Relaxed structures: amorphous SiO2/HfO2 with an oxide layer of 50% Tm and 50% W

Each slab has the added oxide between SiO2 below and HfO2 above. Learned potentials melted, quenched and relaxed it. DFT then relaxed only its middle, for up to 12 steps.

A slab (Hf24O114Si24Tm4W4), relaxed in r2SCAN:
170
Lattice="10.5 0 0 0 10.5 0 0 0 30" pbc="T T F"
O 7.251 0.693 5.328
O 4.544 0.043 5.412
O 0.292 7.362 5.359
O 9.718 9.804 5.444
O 1.915 9.595 5.484
O 3.735 7.748 5.553
O 5.562 2.706 5.802
O 0.119 4.393 5.776
Si 0.486 8.895 5.928
Si 3.477 9.357 5.934
Si 5.759 1.071 5.965
Si 8.717 0.44 6.06
O 9.642 1.796 6.058
O 4.323 5.068 6.058
Si 0.344 5.976 6.255
Si 3.5 6.407 6.515
Si 5.507 4.121 6.674
O 1.92 6.02 6.733
Si 10.071 3.192 6.771
O 6.832 5.11 6.805
O 9.479 6.137 7.185
O 8.721 3.647 7.535
O 8.28 10.356 7.531
O 5.866 0.78 7.561
O 0.529 8.757 7.562
O 3.595 9.379 7.562
Si 8.234 5.179 7.672
O 4.152 6.838 7.942
O 6.113 8.684 7.948
O 0.654 3.058 7.987
O 5.189 3.599 8.182
Si 6.819 10.139 8.214
Si 4.563 8.34 8.366
O 0.574 0.648 8.558
Si 0.458 9.596 8.934
O 7.675 5.859 9.037
Si 0.91 2.054 9.215
O 2.508 1.925 9.48
O 9.527 9.248 9.623
O 7.042 0.093 9.732
Si 5.206 3.464 9.78
O 4.598 8.64 9.945
O 1.445 9.095 10.188
O 4.893 1.942 10.29
O 6.701 3.72 10.288
O 0.031 2.239 10.502
O 4.059 4.418 10.547
Si 8.059 6.305 10.522
O 9.678 6.026 10.558
Si 3.398 1.517 10.757
O 1.327 4.496 10.923
O 7.79 7.858 10.88
Si 9.013 8.884 11.09
O 3.424 0.004 11.293
Si 7.168 0.495 11.277
Si 4.622 9.403 11.369
Si 2.807 4.093 11.543
Si 10.361 4.945 11.512
O 7.696 1.951 11.709
O 7.321 5.553 11.748
Si 7.433 3.659 11.765
Si 1.149 9.171 11.826
O 2.884 2.516 11.923
O 9.161 3.878 11.916
O 8.491 10.204 11.862
O 5.881 10.278 11.923
O 10.197 8.313 12.056
O 0.861 0.134 12.356
O 4.408 8.24 12.435
Tm 10.043 1.733 12.452
O 1.958 8.28 12.94
O 2.788 4.801 13.022
O 0.314 5.599 12.964
O 6.538 3.69 13.101
Si 1.353 4.577 13.813
Tm 6.374 5.593 13.804
O 0.769 3.083 13.925
W 3.624 8.161 14.208
O 8.948 1.157 14.326
O 8.451 6.024 14.538
Tm 0.387 7.41 14.482
O 4.754 6.807 14.577
O 4.264 9.591 14.874
O 1.255 5.255 15.25
O 2.211 7.854 15.34
O 9.586 9.144 15.372
O 5.698 4.25 15.573
W 9.088 0.301 15.819
O 3.128 3.112 16.005
O 9.258 3.85 16.169
W 8.714 5.538 16.248
Tm 0.96 3.387 16.42
O 7.471 0.566 16.596
O 10.459 1.178 16.67
O 10.086 6.62 16.677
W 4.44 4.038 16.762
O 7.11 6.117 16.836
O 3.53 5.58 16.936
O 4.79 2.643 18.066
O 1.172 4.742 18.285
O 1.732 2.299 18.383
O 5.322 5.009 18.528
O 8.738 5.038 18.508
O 5.284 7.617 18.52
O 8.904 10.226 18.533
O 5.246 0.07 18.602
Hf 7.192 0.957 18.65
O 8.822 2.246 18.567
O 1.797 7.391 18.597
O 1.813 10.302 18.598
O 8.71 7.51 18.674
Hf 10.489 6.402 18.841
Hf 3.608 6.504 18.792
Hf 0.044 1.069 18.88
Hf 3.437 1.092 18.87
Hf 6.989 6.43 18.91
O 6.83 2.564 19.955
Hf 1.653 3.735 19.985
Hf 8.718 3.686 20.008
Hf 5.279 9.056 20.043
Hf 5.193 3.698 20.06
Hf 1.778 8.916 20.075
Hf 8.778 8.929 20.103
O 0.021 2.572 20.314
O 3.47 2.569 20.27
O 3.396 5.147 20.341
O 0.04 7.842 20.338
O 3.567 7.919 20.324
O 6.953 7.882 20.388
O 7.093 10.393 20.429
O 6.989 5.082 20.506
O 10.478 5.126 20.51
O 0.024 10.357 20.529
O 3.514 10.412 20.526
O 1.747 3.99 22.17
O 5.247 3.988 22.168
O 8.744 3.99 22.171
O 1.748 9.241 22.167
O 5.245 9.237 22.169
O 8.744 9.24 22.166
O 1.747 1.267 22.363
O 5.246 1.264 22.363
O 8.745 1.266 22.362
O 1.745 6.515 22.361
O 5.246 6.513 22.363
O 8.745 6.515 22.362
Hf 10.496 0.152 22.65
Hf 3.495 0.15 22.654
Hf 6.995 0.15 22.653
Hf 3.494 5.399 22.651
Hf 6.995 5.399 22.654
Hf 10.495 5.401 22.654
Hf 1.747 7.986 23.75
Hf 8.746 7.986 23.75
Hf 1.747 2.735 23.754
Hf 5.247 2.734 23.752
Hf 8.746 2.735 23.753
Hf 5.246 7.983 23.752
O 3.496 4.026 24.125
O 6.993 4.026 24.126
O 10.495 4.029 24.127
O 3.495 9.276 24.126
O 6.996 9.276 24.125
O 10.495 9.278 24.119
O 3.496 1.585 24.18
O 6.996 1.585 24.179
O 10.496 1.587 24.178
O 3.495 6.835 24.176
O 6.996 6.835 24.179
O 10.496 6.838 24.178

A slab (Hf24O114Si24Tm4W4), relaxed in r2SCAN:
170
Lattice="10.5 0 0 0 10.5 0 0 0 30" pbc="T T F"
O 6.674 5.241 5.4
O 9.338 4.465 5.541
O 5.724 2.921 5.644
O 8.583 6.984 5.63
O 5.652 0.36 5.774
O 0.932 2.723 5.917
O 3.814 4.537 5.855
O 0.122 8.522 5.872
O 7.84 9.416 5.868
Si 8.158 5.497 6.03
O 5.369 8.294 6.02
O 1.144 0.239 6.115
Si 5.435 4.437 6.099
O 3.397 1.702 6.207
O 3.029 6.829 6.236
Si 9.041 8.372 6.286
Si 5.002 1.686 6.39
Si 6.322 9.556 6.434
Si 0.051 3.935 6.495
Si 1.845 1.586 6.617
O 1.177 5.092 6.717
Si 1.333 9.261 6.718
Si 2.759 5.348 6.818
O 2.973 9.179 6.761
Si 4.019 7.942 6.852
O 5.596 4.886 7.661
O 8.157 5.403 7.657
O 5.412 1.902 7.935
O 9.838 3.473 7.889
O 8.956 8.503 7.908
O 6.14 9.698 8.052
O 1.737 1.59 8.237
O 4.577 7.365 8.289
O 0.969 8.95 8.275
O 3.217 5.222 8.4
Si 8.679 4.283 8.707
Si 4.744 5.787 8.714
Si 9.995 9.21 8.92
O 9.903 0.354 8.97
O 7.448 3.324 9.166
Si 6.158 2.269 9.328
Si 0.787 1.259 9.477
Si 5.903 10.03 9.585
O 6.779 0.872 9.929
O 4.354 10.384 9.9
O 0.187 2.558 10.128
O 5.482 5.995 10.149
O 4.736 2.466 10.227
O 9.313 4.659 10.183
O 9.586 8.609 10.359
O 6.312 8.711 10.371
O 2.071 0.9 10.475
Si 3.71 1.186 10.627
Si 10.309 3.729 11.141
Si 6.049 7.272 11.057
O 7.607 6.935 11.439
O 1.036 4.66 11.605
Si 9.019 7.738 11.608
O 2.459 6.773 12.071
O 10.239 6.829 12.058
O 3.821 1.143 12.246
O 4.949 7.58 12.209
O 9.929 2.847 12.472
Si 1.08 6.018 12.503
O 2.801 9.233 12.677
Si 3.471 7.74 12.886
O 8.741 8.783 12.872
Si 2.812 0.274 13.173
O 1.392 1.044 13.329
O 8.267 4.921 13.328
Si 10.486 1.826 13.615
O 9.331 0.768 13.935
O 1.06 5.858 14.077
O 6.014 6.241 14.396
O 3.538 7.407 14.486
O 3.596 0.192 14.591
W 9.043 8.649 14.699
O 6.62 3.365 14.842
W 7.385 5.065 14.776
O 0.208 2.809 14.962
O 8.387 7.075 15.099
Tm 7.682 1.328 15.157
O 0.236 8.564 15.185
Tm 1.654 6.903 15.751
O 8.127 9.724 15.774
O 5.752 1.095 16.059
O 8.651 4.684 16.13
Hf 4.979 6.929 16.058
O 5.393 8.989 16.074
W 4.242 10.422 16.285
Tm 5.13 3.245 16.545
O 3.41 5.673 16.495
W 10.301 3.507 16.636
O 0.606 5.089 16.624
O 3.434 1.716 16.7
O 8.816 2.083 16.692
O 6.135 5.359 16.691
O 2.899 9.135 16.653
O 1.08 2.76 17.674
O 6.555 3.161 18.135
Tm 7.881 5.528 18.139
O 1.678 7.177 18.21
O 6.809 7.448 18.245
O 4.269 0.02 18.326
O 4.26 7.243 18.327
O 9.37 7.262 18.349
O 6.939 0.131 18.443
O 3.927 3.677 18.443
O 9.322 3.738 18.419
O 1.725 0.096 18.548
O 9.427 0.092 18.512
Hf 3.022 5.571 18.552
Hf 2.792 1.784 18.662
Hf 8.097 1.787 18.695
Hf 2.789 8.86 18.755
Hf 8.115 8.928 18.8
O 1.378 5.165 19.673
Hf 0.168 7.049 19.835
Hf 5.489 3.586 19.912
O 6.559 5.322 19.856
Hf 5.583 7.17 19.918
Hf 0.271 0.117 19.97
Hf 5.569 0.135 19.977
Hf 0.106 3.653 20.015
O 1.36 2.025 20.139
O 1.324 8.775 20.169
O 4.1 1.809 20.299
O 6.653 1.904 20.276
O 4.075 5.507 20.33
O 6.687 8.903 20.301
O 9.324 1.907 20.371
O 9.429 5.42 20.435
O 4.117 8.895 20.367
O 9.352 8.851 20.422
O 5.243 3.635 22.048
O 0.001 0.141 22.057
O 5.249 0.132 22.053
O 10.494 3.65 22.054
O 5.25 7.131 22.055
O 0.002 7.155 22.064
O 2.72 0.139 22.249
O 2.714 3.639 22.241
O 7.966 3.645 22.247
O 7.97 0.14 22.253
O 2.72 7.141 22.252
O 7.972 7.144 22.259
Hf 3.83 1.889 22.529
Hf 9.079 1.894 22.534
Hf 3.834 5.388 22.531
Hf 9.084 5.394 22.544
Hf 3.835 8.889 22.536
Hf 9.088 8.894 22.548
Hf 1.246 0.142 23.642
Hf 6.496 0.137 23.64
Hf 1.246 3.642 23.637
Hf 6.492 3.638 23.636
Hf 1.252 7.144 23.647
Hf 6.497 7.136 23.644
O 5.195 1.889 24.006
O 10.446 1.901 24.008
O 5.199 5.381 24.009
O 10.453 5.398 24.017
O 5.2 8.885 24.014
O 10.452 8.902 24.028
O 2.39 1.893 24.059
O 7.637 1.89 24.059
O 2.396 5.388 24.058
O 7.642 5.387 24.068
O 2.395 8.894 24.064
O 7.642 8.89 24.07

A slab (Hf24O114Si24Tm4W4), relaxed in r2SCAN:
170
Lattice="10.5 0 0 0 10.5 0 0 0 30" pbc="T T F"
O 9.456 5.36 5.35
O 4.896 7.964 5.346
O 6.75 5.894 5.371
O 4.37 0.25 5.646
O 0.571 7.324 5.646
O 1.628 4.806 5.732
O 2.514 9.02 5.747
O 4.18 5.397 5.804
Si 5.356 6.507 5.965
O 6.089 2.103 6.113
O 3.513 2.834 6.091
Si 0.357 5.767 6.085
Si 4.083 9.208 6.07
O 0.042 10.028 6.1
Si 8.049 5.33 6.177
Si 1.043 8.726 6.307
Si 3.06 4.377 6.405
Si 4.574 1.642 6.464
O 7.927 3.803 6.685
O 8.487 1.21 6.882
Si 7.349 2.369 7.093
Si 9.803 0.37 7.304
O 8.207 6.273 7.497
O 5.62 6.753 7.547
O 0.142 5.611 7.706
O 4.476 9.098 7.651
O 1.114 8.47 7.899
O 0.369 1.413 8.009
O 2.906 4.525 8.028
O 4.504 1.344 8.069
O 9.441 9.755 8.433
Si 4.758 7.742 8.485
O 6.78 2.412 8.63
Si 9.351 6.058 8.611
O 3.315 7.041 8.651
Si 0.017 8.71 9.057
Si 5.572 1.545 9.273
Si 2.917 5.585 9.287
O 9.676 7.409 9.269
Si 0.814 1.79 9.512
O 0.765 3.377 9.593
O 5.601 8.06 9.786
O 9.328 5.035 9.858
O 6.396 0.32 9.991
O 2.238 1.265 10.152
O 1.522 5.687 10.153
Si 0.302 4.635 10.449
O 4.081 5.253 10.394
O 4.763 2.268 10.455
O 0.119 9.102 10.623
O 10.487 1.201 10.805
O 8.055 7.964 10.998
Si 6.456 7.939 11.148
Si 6.896 0.093 11.531
Si 1.466 0.977 11.611
Si 9.292 8.843 11.618
Si 4.904 5.415 11.796
O 6.076 6.529 11.777
O 8.466 10.285 11.811
Si 5.138 2.5 12.002
O 6.076 9.267 12.034
O 5.651 4.018 12.113
O 0.009 4.429 12.057
O 6.416 1.442 12.344
O 2 10.212 12.365
O 1.348 2.229 12.678
O 9.931 8.157 12.901
O 3.935 5.885 13.023
Si 0.165 3.199 13.12
O 4.193 2.072 13.194
O 9.233 2.365 13.336
O 1.619 6.718 13.74
Tm 1.401 8.991 13.897
O 7.78 5.794 14.114
O 10.44 0.106 14.193
Si 3.171 6.722 14.163
Tm 10.151 6.185 14.298
Tm 5.548 1.386 14.546
O 0.307 3.91 14.542
O 7.517 0.377 14.558
W 9.097 1.094 14.679
O 3.487 8.244 14.666
O 6.487 3.274 15.081
O 10.345 7.984 15.438
W 7.206 4.873 15.525
O 3.479 5.767 15.543
O 4.841 0.03 15.888
O 1.725 9.775 16.045
O 9.271 2.124 16.16
O 0.713 5.727 16.214
O 8.8 4.827 16.352
O 6.082 5.843 16.491
Hf 3.684 9.187 16.632
Hf 0.086 3.749 16.747
O 9.396 10.112 16.728
W 0.243 8.947 16.92
W 2.442 5.745 17.01
O 2.077 3.93 17.067
O 2.049 7.547 17.108
O 4.521 7.969 17.984
O 0.376 2.229 18.262
O 10.228 7.765 18.262
O 7.019 2.347 18.384
O 3.698 5.427 18.366
O 0.848 9.985 18.438
O 3.598 10.303 18.401
Tm 8.794 1.071 18.513
O 10.361 4.841 18.461
O 7.36 7.548 18.522
O 3.707 2.337 18.597
O 7.01 10.303 18.588
O 7.28 5.075 18.716
Hf 5.648 6.411 18.751
Hf 2.043 1.185 18.985
Hf 5.447 1.18 18.96
Hf 8.927 6.305 19.018
Hf 7.313 8.954 20.029
O 8.986 2.561 20.108
Hf 7.221 3.602 20.066
Hf 0.218 3.679 20.115
Hf 3.628 3.872 20.084
O 2.09 7.845 20.09
Hf 0.367 8.832 20.127
Hf 3.763 8.874 20.053
O 5.499 7.77 20.298
O 9.094 10.26 20.292
O 1.917 2.526 20.413
O 5.472 2.561 20.412
O 5.348 5.11 20.41
O 9.058 7.712 20.446
O 1.967 4.986 20.506
O 5.347 10.356 20.517
O 9.023 5.047 20.6
O 2.044 10.368 20.565
O 0.231 3.945 22.17
O 3.738 3.945 22.172
O 7.232 3.942 22.174
O 0.231 9.194 22.17
O 3.741 9.194 22.171
O 7.232 9.193 22.174
O 0.231 1.218 22.363
O 3.733 1.22 22.365
O 7.23 1.218 22.37
O 0.233 6.469 22.362
O 3.735 6.469 22.366
O 7.234 6.468 22.368
Hf 1.983 0.105 22.654
Hf 5.482 0.102 22.659
Hf 8.981 0.103 22.657
Hf 1.984 5.355 22.654
Hf 5.484 5.353 22.658
Hf 8.982 5.354 22.656
Hf 0.232 2.689 23.752
Hf 3.733 2.689 23.754
Hf 7.232 2.688 23.757
Hf 0.235 7.939 23.753
Hf 3.737 7.939 23.755
Hf 7.235 7.938 23.757
O 1.982 3.981 24.124
O 5.482 3.979 24.131
O 8.981 3.981 24.128
O 1.984 9.232 24.123
O 5.483 9.229 24.133
O 8.983 9.231 24.129
O 1.981 1.541 24.178
O 5.48 1.538 24.184
O 8.983 1.54 24.181
O 1.984 6.791 24.179
O 5.484 6.788 24.183
O 8.986 6.79 24.18

A slab (Hf24O114Si24Tm4W4), relaxed in r2SCAN:
170
Lattice="10.5 0 0 0 10.5 0 0 0 30" pbc="T T F"
O 3.771 7.743 5.445
O 9.585 5.311 5.548
O 9.933 0.17 5.723
O 9.465 2.635 5.671
O 1.26 6.575 5.722
O 5.697 9.625 5.725
O 1.648 9.165 5.822
O 7.476 1.032 6.085
Si 2.315 7.725 6.141
O 9.752 8.157 6.101
O 6.062 6.858 6.216
Si 5.131 8.196 6.232
Si 10.224 6.617 6.286
Si 9.016 1.282 6.439
O 4.958 1.707 6.422
Si 0.182 9.459 6.439
Si 6.038 0.501 6.548
Si 9.757 3.975 6.476
O 5.662 4.224 6.79
O 0.708 3.971 7.193
Si 4.71 3.021 7.36
O 3.136 3.356 7.388
Si 5.891 5.716 7.39
O 8.655 4.036 7.665
O 2.402 7.455 7.751
O 4.741 8.423 7.802
O 9.818 6.382 7.858
O 0.458 9.829 8.014
O 6.136 0.165 8.108
O 9.345 1.273 8.06
Si 1.774 3.389 8.258
O 4.539 5.926 8.281
O 7.151 5.95 8.379
Si 8.667 5.42 8.499
Si 3.788 7.325 8.558
O 1.317 1.88 8.689
Si 0.189 0.711 8.848
O 5.104 2.772 8.904
O 1.865 4.313 9.56
Si 5.932 10.426 9.688
O 4.41 0.511 10.023
O 9.058 5.062 10.014
O 3.737 7.74 10.103
Si 5.107 1.989 10.307
O 10.265 0.399 10.353
O 6.412 9.08 10.426
O 6.604 1.253 10.521
O 1.473 6.737 10.604
O 1.788 9.366 10.798
Si 1.757 5.18 10.909
Si 2.468 7.934 11.102
Si 0.883 0.002 11.445
Si 9.366 4.713 11.544
O 3.221 5.038 11.64
O 1.701 1.379 11.712
O 4.837 2.687 11.725
O 0.479 4.735 11.81
O 8.964 3.196 12.002
Si 6.668 8.915 12.055
O 8.263 9.151 12.326
O 8.528 5.761 12.438
O 6.401 7.402 12.544
O 2.779 7.815 12.648
O 5.963 4.921 12.691
O 0.131 10.052 12.807
O 5.852 10.036 12.862
W 4.225 4.32 13.089
Tm 6.198 1.521 13.192
Si 1.793 1.936 13.226
Si 7.086 6.063 13.165
O 2.641 3.279 13.324
O 8.456 1.06 13.358
Si 9.115 10.006 13.374
Si 9.235 2.545 13.48
O 0.287 2.234 13.791
O 2.486 0.739 14.06
O 4.994 3.042 14.314
O 3.828 5.568 14.257
O 8.476 3.386 14.577
O 7.369 6.052 14.732
Tm 2.773 7.509 14.658
O 9.126 9.481 14.883
O 4.241 8.882 15.304
O 0.863 4.989 15.436
O 6.014 0.845 15.484
O 1.301 8.905 15.503
Hf 2.002 0.292 15.895
Tm 8.827 5.086 15.882
O 2.096 2.424 15.986
Tm 4.348 2.507 16.322
O 6.773 8.706 16.307
W 5.442 9.805 16.276
Hf 10.085 8.853 16.508
O 9.883 6.887 16.602
O 3.716 0.505 16.745
W 1.216 3.873 16.747
O 2.937 6.983 16.821
O 10.036 3.28 16.86
O 0.298 0.331 17.047
O 3.318 4.349 16.959
O 5.676 5.593 17.24
W 3.977 5.933 17.75
O 1.168 5.148 18.233
O 8.44 5.382 18.236
O 5.541 10.11 18.156
O 5.268 2.606 18.321
O 0.821 8.323 18.302
O 8.371 0.117 18.416
O 1.33 2.577 18.503
O 8.47 7.959 18.516
Hf 10.043 1.452 18.609
O 8.298 2.592 18.631
O 4.897 7.524 18.597
Hf 10.164 6.643 18.726
Hf 6.827 6.712 18.726
Hf 6.727 1.225 18.938
O 3.623 5.246 19.436
O 3.145 10.249 19.673
Hf 4.91 3.707 20.031
Hf 1.337 3.866 20.005
Hf 8.388 4.066 19.985
O 6.545 5.111 19.951
Hf 4.744 9.115 19.981
Hf 1.517 9.174 20.022
Hf 8.474 9.301 20.047
O 10.347 10.461 19.983
O 10.122 5.165 20.201
O 10.157 2.661 20.44
O 6.745 7.846 20.431
O 6.633 10.385 20.391
O 6.628 2.596 20.533
O 3.133 2.888 20.528
O 10.122 7.865 20.51
O 3.1 7.893 20.55
O 1.39 3.804 22.14
O 4.896 3.803 22.134
O 8.394 3.804 22.137
O 1.395 9.054 22.15
O 4.897 9.055 22.15
O 8.398 9.057 22.151
O 1.394 1.277 22.337
O 4.895 1.275 22.337
O 8.395 1.276 22.344
O 1.396 6.528 22.338
O 4.896 6.529 22.333
O 8.395 6.531 22.339
Hf 3.145 2.393 22.62
Hf 6.644 2.391 22.622
Hf 10.144 2.394 22.626
Hf 3.146 7.646 22.631
Hf 6.645 7.646 22.63
Hf 10.146 7.647 22.632
Hf 1.394 5.057 23.724
Hf 4.895 5.056 23.719
Hf 8.393 5.055 23.722
Hf 1.395 10.311 23.733
Hf 4.894 10.31 23.734
Hf 8.395 10.308 23.737
O 3.146 3.764 24.089
O 6.643 3.762 24.091
O 10.141 3.764 24.097
O 3.145 9.016 24.104
O 6.646 9.014 24.106
O 10.148 9.016 24.107
O 3.144 0.96 24.155
O 6.641 0.957 24.158
O 10.146 0.959 24.159
O 3.146 6.204 24.152
O 6.642 6.203 24.151
O 10.144 6.204 24.152

A slab (Hf24O114Si24Tm4W4), relaxed in r2SCAN:
170
Lattice="10.5 0 0 0 10.5 0 0 0 30" pbc="T T F"
O 0.125 0.099 5.206
O 0.422 7.996 5.263
O 2.744 9.601 5.412
O 8.546 9.056 5.509
O 8.246 1.367 5.63
Si 1.164 9.407 5.671
O 7.656 3.997 5.814
O 8.871 6.288 5.773
Si 9.131 0.048 5.912
Si 9.46 7.758 5.993
O 6.388 6.367 6.349
O 4.395 0.877 6.362
O 4.925 8.612 6.427
Si 7.702 5.45 6.549
Si 7.792 2.586 6.62
Si 3.871 9.848 6.597
O 3.899 6.18 7.07
Si 5.206 7.167 7.11
O 3.931 3.467 7.174
O 6.352 2.299 7.273
O 1.158 9.436 7.283
Si 4.771 2.083 7.405
O 9.299 10.493 7.542
O 9.624 7.905 7.629
O 8.867 2.793 7.831
Si 3.706 4.853 8.005
Si 10.282 9.322 8.089
O 7.91 5.144 8.154
O 3.472 9.816 8.185
O 2.251 5.004 8.704
O 5.641 7.363 8.675
O 4.45 1.598 8.919
Si 8.786 3.986 8.942
O 4.891 4.886 9.104
O 10.265 4.56 9.216
Si 3.682 0.281 9.471
O 10.474 9.653 9.636
Si 1.171 4.936 9.893
Si 5.375 6.241 9.851
O 2.202 0.554 10.006
O 8.177 3.436 10.323
Si 0.699 0.329 10.477
O 0.174 1.849 10.613
O 6.6 5.872 10.829
O 4.14 6.651 10.835
O 4.47 10.232 10.765
O 1.819 3.835 10.879
O 0.861 6.174 10.905
Si 0.9 2.823 11.755
Si 8.55 3.248 11.897
O 0.484 10.324 11.965
O 2.294 7.89 12.128
O 10.075 3.592 12.294
O 5.113 4.15 12.349
Si 6.375 5.106 12.266
Si 0.97 6.945 12.322
Si 3.796 7.287 12.272
O 8.146 1.758 12.372
Si 4.657 10.005 12.361
O 10.156 7.871 12.507
O 4.875 8.425 12.587
O 7.717 4.345 12.71
O 6.053 0.218 12.754
O 1.887 2.391 12.917
Si 10.213 9.409 12.996
Si 7.522 0.629 13.315
O 6.373 6.375 13.339
O 8.646 9.824 13.28
O 3.331 10.367 13.253
O 3.741 6.225 13.541
Tm 3.526 3.551 13.575
O 1.231 6.186 13.76
O 0.706 9.608 14.259
Si 2.325 9.848 14.46
O 2.811 8.318 14.849
O 7.436 0.783 14.893
O 4.202 2.042 14.93
W 6.685 6.436 15.151
W 2.622 6.455 15.154
O 8.363 6.908 15.174
O 2.988 4.681 15.422
O 6.154 4.714 15.368
O 5.973 8.166 15.396
Tm 7.892 9.369 15.571
O 2.432 0.318 15.72
O 1.135 6.759 16.395
W 3.896 1.374 16.568
O 3.87 6.731 16.568
O 9.792 8.912 16.55
O 4.444 10.126 17.1
O 5.255 2.365 17.247
Tm 4.991 4.531 17.192
O 6.355 6.408 17.21
O 2.646 2.421 17.397
Hf 5.282 8.298 17.414
W 10.329 7.52 17.469
O 7.064 9.45 17.462
O 9.264 6.151 17.57
O 1.151 7.857 18.844
O 6.308 4.241 19.009
O 3.743 4.665 19.063
O 3.72 7.994 19.114
O 9.108 8.172 19.065
O 1.146 0.843 19.214
O 1.237 4.46 19.241
Tm 7.585 6.075 19.167
O 6.317 8 19.229
O 6.383 0.974 19.305
O 8.86 0.953 19.253
O 8.873 4.219 19.317
O 3.607 0.859 19.355
Hf 2.246 2.602 19.448
Hf 7.518 9.786 19.447
Hf 2.365 6.141 19.552
Hf 2.38 9.729 19.587
Hf 7.578 2.639 19.651
Hf 10.204 0.879 20.733
Hf 5.002 4.433 20.722
Hf 10.223 4.433 20.736
Hf 5.008 0.954 20.79
Hf 5.02 7.904 20.805
Hf 10.118 7.909 20.825
O 0.782 2.644 20.914
O 6.059 6.127 20.881
O 0.874 6.27 20.904
O 0.877 9.553 20.92
O 6.078 9.68 21.01
O 6.111 2.732 21.088
O 3.534 2.77 21.099
O 8.847 6.23 21.14
O 3.522 6.201 21.185
O 3.534 9.608 21.223
O 8.807 9.639 21.206
O 8.799 2.603 21.276
O 4.688 0.922 22.877
O 9.94 0.923 22.888
O 4.688 4.429 22.882
O 9.939 4.426 22.889
O 4.687 7.922 22.879
O 9.94 7.92 22.888
O 2.161 0.922 23.075
O 7.412 0.923 23.078
O 2.158 4.426 23.069
O 7.413 4.424 23.079
O 2.158 7.92 23.075
O 7.412 7.924 23.081
Hf 3.277 2.675 23.356
Hf 8.53 2.673 23.369
Hf 3.278 6.173 23.361
Hf 8.53 6.175 23.372
Hf 3.276 9.671 23.358
Hf 8.528 9.674 23.371
Hf 0.695 0.921 24.469
Hf 5.938 0.922 24.463
Hf 0.696 4.422 24.47
Hf 5.942 4.423 24.466
Hf 0.693 7.92 24.473
Hf 5.937 7.923 24.467
O 4.645 2.674 24.831
O 9.899 2.673 24.843
O 4.644 6.182 24.84
O 9.897 6.179 24.849
O 4.645 9.674 24.831
O 9.901 9.675 24.842
O 1.842 2.675 24.886
O 7.086 2.673 24.89
O 1.842 6.168 24.893
O 7.085 6.172 24.894
O 1.843 9.67 24.892
O 7.087 9.674 24.894
